Relaxed crystal structures

Ca2InTaO6 (R3), relaxed in r2SCAN:
{"group": "R3", "cell": {"a": 5.611, "c": 14.094}, "sites": [["Ca", "3a", 0, 0, 0], ["Ca", "3a", 0, 0, 0.5002], ["In", "3a", 0, 0, 0.2282], ["Ta", "3a", 0, 0, 0.7253], ["O", "9b", -0.053, 0.6966, 0.6344], ["O", "9b", 0.072, 0.3297, 0.7956]]}
